Relaxed structures: Ibam Ba2ZnAs2(010) on Pm-3m Ca3PN(100)

2 cells of Ba2ZnAs2(010) on 4 of Ca3PN(100), with [10-1] along [001]; the film is strained by +1.5% and −3.5% in the plane and +1.0% along its normal. The learned potential PET-MAD placed the film on the substrate, for up to three pairs of terminations. DFT then relaxed up to 6 Å on each side of the interface, with the rest of the substrate held and the rest of the film rigid, and the same atoms of each slab alone.

The interface (32 As, 32 Ba, 60 Ca, 20 N, 20 P and 16 Zn atoms), relaxed in r2SCAN+rVV10:
180
Lattice="0 9.3948 0 -9.3948 0 0 0 0 64" pbc="T T F"
Ca -3.041 -0.001 7.088
Ca -3.041 4.697 7.088
N -2.438 2.343 7.182
N -2.438 7.041 7.182
Ca -0.342 2.348 7.551
Ca -0.342 7.045 7.551
P -9.216 0.001 9.358
Ca -6.713 2.347 9.373
Ca -3.012 2.346 9.378
P -9.216 4.698 9.358
Ca -6.713 7.044 9.373
Ca -3.012 7.044 9.378
P -4.734 4.694 9.661
P -4.734 9.392 9.661
Ca -0.01 2.345 11.466
Ca -0.01 7.043 11.466
N -7.024 2.346 11.636
Ca -2.278 4.695 11.643
N -7.024 7.044 11.636
Ca -2.278 9.392 11.643
N -2.355 2.347 11.681
Ca -7.08 4.695 11.662
N -2.355 7.044 11.681
Ca -7.08 9.393 11.662
Ca -4.696 2.343 11.947
Ca -4.696 7.04 11.947
P -4.697 0 14.017
P 0 0 14.017
Ca -7.046 2.349 14.017
Ca -2.349 2.349 14.017
P -4.697 4.697 14.017
P 0 4.697 14.017
Ca -7.046 7.046 14.017
Ca -2.349 7.046 14.017
Ca -7.046 0 16.366
Ca -2.349 0 16.366
N -7.046 2.349 16.366
Ca -4.697 2.349 16.366
N -2.349 2.349 16.366
Ca 0 2.349 16.366
Ca -7.046 4.697 16.366
Ca -2.349 4.697 16.366
N -7.046 7.046 16.366
Ca -4.697 7.046 16.366
N -2.349 7.046 16.366
Ca 0 7.046 16.366
P -4.697 0 18.715
P 0 0 18.715
Ca -7.046 2.349 18.715
Ca -2.349 2.349 18.715
P -4.697 4.697 18.715
P 0 4.697 18.715
Ca -7.046 7.046 18.715
Ca -2.349 7.046 18.715
Ca -7.046 0 21.064
Ca -2.349 0 21.064
N -7.046 2.349 21.064
Ca -4.697 2.349 21.064
N -2.349 2.349 21.064
Ca 0 2.349 21.064
Ca -7.046 4.697 21.064
Ca -2.349 4.697 21.064
N -7.046 7.046 21.064
Ca -4.697 7.046 21.064
N -2.349 7.046 21.064
Ca 0 7.046 21.064
P -4.697 0 23.412
P 0 0 23.412
Ca -7.046 2.349 23.412
Ca -2.349 2.349 23.412
P -4.697 4.697 23.412
P 0 4.697 23.412
Ca -7.046 7.046 23.412
Ca -2.349 7.046 23.412
Ca -0.003 7.448 25.543
Ca -0.002 1.951 25.595
Ca -7.435 4.686 25.716
Ca -1.999 4.683 25.721
Ca -2.72 0.001 25.83
N -7.071 2.36 25.791
N -2.324 2.357 25.801
N -7.06 7.042 25.792
N -2.327 7.036 25.801
Ca -6.633 0.006 25.869
Ca -4.711 6.65 25.9
Ca -4.719 2.702 26.01
P -0.08 9.374 27.812
P -0.015 4.67 27.954
Ca -2.009 6.926 28.047
P -4.601 0.271 28.068
Ca -2.106 2.368 28.07
Ca -7.65 6.997 28.098
Ca -7.551 2.33 28.158
P -4.418 4.786 28.248
Ca -4.965 7.366 29.784
Ca -5.011 2.361 30.248
N -7.052 7.187 30.368
Ca -8.116 9.34 30.379
N -7.201 2.304 30.484
Ca -7.712 4.762 30.528
Ba -1.737 2.519 32.813
Ba -2.215 6.741 32.872
Ba -6.553 7.285 32.947
As -4.16 0.229 33.133
Ba -7.129 2.069 33.056
As -4.637 4.436 33.206
As -9.366 9.107 33.306
As -8.917 4.874 33.405
Zn -4.385 2.344 34.668
Zn -2.104 9.371 34.691
Zn -6.728 4.681 34.785
Zn -9.104 7.019 34.806
As -2.262 2.111 36.118
As -1.881 7.256 36.158
As -6.476 2.562 36.278
As -6.995 6.795 36.269
Ba -4.15 4.903 36.643
Ba -4.66 9.155 36.634
Ba -8.892 0.232 36.658
Ba -9.344 4.424 36.677
Ba -2.317 2.081 39.633
Ba -6.519 2.584 39.633
Ba -7.015 6.779 39.633
Ba -1.821 7.281 39.633
As -8.881 0.201 40.078
As -9.351 4.464 40.076
As -4.183 4.898 40.078
As -4.653 9.162 40.076
Zn -9.112 2.333 41.528
Zn -2.067 4.682 41.535
Zn -4.415 7.031 41.528
Zn -6.765 9.379 41.535
As -6.999 2.115 42.985
As -1.834 2.549 42.984
As -2.302 6.812 42.985
As -6.531 7.246 42.984
Ba -4.168 0.234 43.43
Ba -4.665 4.43 43.428
Ba -8.866 4.932 43.43
Ba -9.363 9.127 43.428
Ba -7.015 2.081 46.421
Ba -1.821 2.584 46.42
Ba -2.317 6.779 46.421
Ba -6.519 7.281 46.42
As -4.183 0.201 46.866
As -4.653 4.464 46.864
As -8.881 4.898 46.866
As -9.351 9.162 46.864
Zn -4.415 2.333 48.315
Zn -6.765 4.682 48.323
Zn -9.112 7.031 48.315
Zn -2.067 9.379 48.323
As -2.302 2.115 49.773
As -6.531 2.549 49.772
As -6.999 6.812 49.773
As -1.834 7.246 49.772
Ba -8.866 0.234 50.218
Ba -9.363 4.43 50.216
Ba -4.168 4.932 50.218
Ba -4.665 9.127 50.216
Ba -2.323 2.088 53.161
Ba -6.515 2.591 53.159
Ba -7.02 6.785 53.161
Ba -1.817 7.288 53.159
As -8.896 0.208 53.645
As -9.332 4.465 53.641
As -4.199 4.906 53.645
As -4.635 9.163 53.641
Zn -9.111 2.34 55.043
Zn -2.064 4.69 55.04
Zn -4.414 7.037 55.043
Zn -6.761 9.388 55.04
As -6.978 2.124 56.486
As -1.853 2.552 56.483
As -2.281 6.822 56.486
As -6.551 7.249 56.483
Ba -4.226 0.176 56.961
Ba -4.602 4.497 56.958
Ba -8.924 4.873 56.961
Ba -9.299 9.195 56.958

The strained slab of Ibam Ba2ZnAs2(010) alone (32 As, 32 Ba and 16 Zn atoms), relaxed in r2SCAN+rVV10:
80
Lattice="0 9.3948 0 -9.3948 0 0 0 0 38.4" pbc="T T F"
Ba -6.991 2.173 7.174
Ba -1.91 2.556 7.173
Ba -2.294 6.87 7.174
Ba -6.607 7.254 7.173
As -4.259 0.209 7.631
As -4.643 4.521 7.631
As -8.956 4.907 7.631
As -9.34 9.219 7.631
Zn -2.102 0.016 9.064
Zn -4.45 2.365 9.063
Zn -6.799 4.714 9.064
Zn -9.148 7.063 9.063
As -2.32 2.146 10.484
As -6.581 2.584 10.484
As -7.018 6.843 10.484
As -1.884 7.281 10.484
Ba -8.896 0.268 10.936
Ba -0.007 4.461 10.934
Ba -4.199 4.965 10.936
Ba -4.705 9.159 10.934
Ba -2.352 2.108 13.908
Ba -6.553 2.611 13.908
Ba -7.049 6.806 13.908
Ba -1.855 7.308 13.908
As -8.915 0.228 14.354
As -9.385 4.492 14.351
As -4.217 4.925 14.354
As -4.687 9.189 14.351
Zn -6.799 0.012 15.81
Zn -9.146 2.361 15.803
Zn -2.101 4.709 15.81
Zn -4.449 7.058 15.803
As -7.033 2.142 17.261
As -1.868 2.576 17.259
As -2.336 6.84 17.261
As -6.565 7.273 17.259
Ba -4.202 0.261 17.706
Ba -4.699 4.457 17.704
Ba -8.9 4.959 17.706
Ba -0.002 9.155 17.704
Ba -7.049 2.108 20.696
Ba -1.855 2.611 20.696
Ba -2.352 6.806 20.696
Ba -6.553 7.308 20.696
As -4.217 0.228 21.141
As -4.687 4.492 21.139
As -8.915 4.925 21.141
As -9.385 9.189 21.139
Zn -2.101 0.012 22.598
Zn -4.449 2.361 22.591
Zn -6.799 4.709 22.598
Zn -9.146 7.058 22.591
As -2.336 2.142 24.048
As -6.565 2.576 24.047
As -7.033 6.84 24.048
As -1.868 7.273 24.047
Ba -8.9 0.261 24.493
Ba -0.002 4.457 24.491
Ba -4.202 4.959 24.493
Ba -4.699 9.155 24.491
Ba -2.357 2.115 27.436
Ba -6.549 2.618 27.434
Ba -7.054 6.812 27.436
Ba -1.851 7.315 27.434
As -8.93 0.236 27.921
As -9.366 4.493 27.917
As -4.232 4.933 27.921
As -4.668 9.19 27.917
Zn -6.795 0.02 29.316
Zn -9.145 2.367 29.318
Zn -2.098 4.718 29.316
Zn -4.448 7.065 29.318
As -7.012 2.151 30.761
As -1.887 2.579 30.759
As -2.315 6.849 30.761
As -6.585 7.277 30.759
Ba -4.26 0.203 31.236
Ba -4.636 4.525 31.233
Ba -8.958 4.9 31.236
Ba -9.333 9.222 31.233

The interface (32 As, 32 Ba, 60 Ca, 20 N, 20 P and 16 Zn atoms), relaxed in r2SCAN+rVV10:
180
Lattice="0 9.3948 0 -9.3948 0 0 0 0 64" pbc="T T F"
Ca -1.992 2.349 6.913
Ca -1.992 7.046 6.913
P -0.387 4.691 7.277
P -0.387 9.389 7.277
Ca -7.16 4.694 8.556
Ca -7.16 9.392 8.556
Ca -9.29 2.343 9.034
Ca -9.29 7.04 9.034
N -6.971 2.348 9.203
N -2.506 2.345 9.168
N -6.971 7.045 9.203
N -2.506 7.042 9.168
Ca -2.227 4.695 9.435
Ca -2.227 9.392 9.435
Ca -4.748 2.348 9.766
Ca -4.748 7.046 9.766
Ca -7.264 2.348 11.511
Ca -7.264 7.045 11.511
Ca -2.212 2.346 11.609
Ca -2.212 7.043 11.609
P -4.595 0.002 11.688
P -0.056 0.003 11.716
P -4.595 4.7 11.688
P -0.056 4.7 11.716
Ca -7.046 0 13.914
Ca -2.349 0 13.914
N -7.046 2.349 13.914
Ca -4.697 2.349 13.914
N -2.349 2.349 13.914
Ca 0 2.349 13.914
Ca -7.046 4.697 13.914
Ca -2.349 4.697 13.914
N -7.046 7.046 13.914
Ca -4.697 7.046 13.914
N -2.349 7.046 13.914
Ca 0 7.046 13.914
P -4.697 0 16.262
P 0 0 16.262
Ca -7.046 2.349 16.262
Ca -2.349 2.349 16.262
P -4.697 4.697 16.262
P 0 4.697 16.262
Ca -7.046 7.046 16.262
Ca -2.349 7.046 16.262
Ca -7.046 0 18.611
Ca -2.349 0 18.611
N -7.046 2.349 18.611
Ca -4.697 2.349 18.611
N -2.349 2.349 18.611
Ca 0 2.349 18.611
Ca -7.046 4.697 18.611
Ca -2.349 4.697 18.611
N -7.046 7.046 18.611
Ca -4.697 7.046 18.611
N -2.349 7.046 18.611
Ca 0 7.046 18.611
P -4.697 0 20.96
P 0 0 20.96
Ca -7.046 2.349 20.96
Ca -2.349 2.349 20.96
P -4.697 4.697 20.96
P 0 4.697 20.96
Ca -7.046 7.046 20.96
Ca -2.349 7.046 20.96
Ca -7.046 0 23.308
Ca -2.349 0 23.308
N -7.046 2.349 23.308
Ca -4.697 2.349 23.308
N -2.349 2.349 23.308
Ca 0 2.349 23.308
Ca -7.046 4.697 23.308
Ca -2.349 4.697 23.308
N -7.046 7.046 23.308
Ca -4.697 7.046 23.308
N -2.349 7.046 23.308
Ca 0 7.046 23.308
P -4.777 4.703 25.538
P -4.718 -0.001 25.568
Ca -6.908 2.362 25.617
P -9.284 4.71 25.578
Ca -6.934 7.028 25.613
P -9.282 9.375 25.62
Ca -2.562 2.477 25.696
Ca -2.496 6.921 25.691
Ca -0.042 2.339 27.513
Ca -0.02 7.054 27.574
Ca -6.945 4.694 27.846
Ca -6.867 9.389 27.777
N -2.28 2.405 27.981
N -2.27 6.988 27.992
N -7.19 2.337 28.089
N -7.151 7.049 28.115
Ca -4.592 6.987 28.144
Ca -4.602 2.396 28.208
Ca -2.499 0.003 28.299
Ca -2.409 4.692 28.762
P -4.946 0.022 29.859
P -5.079 4.669 29.947
Ca -6.741 2.247 30.402
Ca -6.542 7.12 30.448
Ba -4.121 0.117 32.886
Ba -4.479 4.412 32.974
Ba -8.905 4.855 33.139
Ba -0.006 9.149 33.126
As -6.994 2.108 33.441
As -1.803 2.505 33.547
As -6.609 7.203 33.482
As -2.213 6.771 33.563
Zn -4.378 6.995 34.916
Zn -6.719 9.351 34.867
Zn -9.095 2.297 34.972
Zn -2.054 4.644 35
As -4.635 9.123 36.333
As -8.858 0.161 36.357
As -9.29 4.423 36.4
As -4.184 4.887 36.403
Ba -2.309 2.031 36.82
Ba -6.474 2.537 36.803
Ba -6.981 6.763 36.823
Ba -1.807 7.253 36.85
Ba -8.847 0.197 39.8
Ba -9.343 4.392 39.8
Ba -4.149 4.894 39.8
Ba -4.645 9.089 39.8
As -2.284 2.077 40.243
As -6.511 2.511 40.245
As -6.981 6.775 40.243
As -1.814 7.209 40.245
Zn -4.395 2.295 41.702
Zn -6.743 4.644 41.695
Zn -9.093 6.992 41.702
Zn -2.045 9.341 41.695
As -4.162 0.162 43.152
As -4.63 4.426 43.153
As -8.859 4.859 43.152
As -9.327 9.123 43.153
Ba -6.993 2.043 43.596
Ba -1.799 2.545 43.597
Ba -2.296 6.741 43.596
Ba -6.496 7.242 43.597
Ba -4.149 0.197 46.588
Ba -4.645 4.392 46.588
Ba -8.847 4.894 46.588
Ba -9.343 9.089 46.588
As -6.981 2.077 47.031
As -1.814 2.511 47.033
As -2.284 6.775 47.031
As -6.511 7.209 47.033
Zn -9.093 2.295 48.49
Zn -2.045 4.644 48.483
Zn -4.395 6.992 48.49
Zn -6.743 9.341 48.483
As -8.859 0.162 49.939
As -9.327 4.426 49.94
As -4.162 4.859 49.939
As -4.63 9.123 49.94
Ba -2.296 2.043 50.384
Ba -6.496 2.545 50.385
Ba -6.993 6.741 50.384
Ba -1.799 7.242 50.385
Ba -8.843 0.204 53.326
Ba -9.348 4.398 53.328
Ba -4.145 4.901 53.326
Ba -4.651 9.096 53.328
As -2.265 2.079 53.809
As -6.526 2.519 53.813
As -6.962 6.776 53.809
As -1.829 7.217 53.813
Zn -4.392 2.304 55.208
Zn -6.742 4.651 55.21
Zn -9.089 7.001 55.208
Zn -2.044 9.348 55.21
As -4.181 0.165 56.651
As -4.609 4.435 56.653
As -8.879 4.862 56.651
As -9.306 9.132 56.653
Ba -6.93 2.111 57.125
Ba -1.857 2.486 57.128
Ba -2.232 6.808 57.125
Ba -6.554 7.184 57.128
